Relaxed crystal structures

Ge5Te4Se (R3m), relaxed in r2SCAN+rVV10:
{"group": "R3m", "cell": {"a": 4.128, "c": 53.474}, "sites": [["Ge", "3a", 0, 0, 0], ["Se", "3a", 0, 0, 0.6897], ["Ge", "3a", 0, 0, 0.3941], ["Te", "3a", 0, 0, 0.0886], ["Ge", "3a", 0, 0, 0.7959], ["Te", "3a", 0, 0, 0.4903], ["Ge", "3a", 0, 0, 0.1973], ["Te", "3a", 0, 0, 0.8917], ["Ge", "3a", 0, 0, 0.5987], ["Te", "3a", 0, 0, 0.2931]]}

Pb2Ge3Te5 (R3m), relaxed in r2SCAN+rVV10:
{"group": "R3m", "cell": {"a": 4.327, "c": 55.212}, "sites": [["Pb", "3a", 0, 0, 0], ["Te", "3a", 0, 0, 0.6996], ["Ge", "3a", 0, 0, 0.4006], ["Te", "3a", 0, 0, 0.0937], ["Pb", "3a", 0, 0, 0.8025], ["Te", "3a", 0, 0, 0.5022], ["Ge", "3a", 0, 0, 0.2033], ["Te", "3a", 0, 0, 0.8965], ["Ge", "3a", 0, 0, 0.5981], ["Te", "3a", 0, 0, 0.2912]]}

Sn3Ge2Te5 (R3m), relaxed in r2SCAN+rVV10:
{"group": "R3m", "cell": {"a": 4.351, "c": 55.225}, "sites": [["Sn", "3a", 0, 0, 0], ["Te", "3a", 0, 0, 0.6973], ["Sn", "3a", 0, 0, 0.4036], ["Te", "3a", 0, 0, 0.1009], ["Sn", "3a", 0, 0, 0.8072], ["Te", "3a", 0, 0, 0.5044], ["Ge", "3a", 0, 0, 0.2065], ["Te", "3a", 0, 0, 0.8992], ["Ge", "3a", 0, 0, 0.6012], ["Te", "3a", 0, 0, 0.294]]}
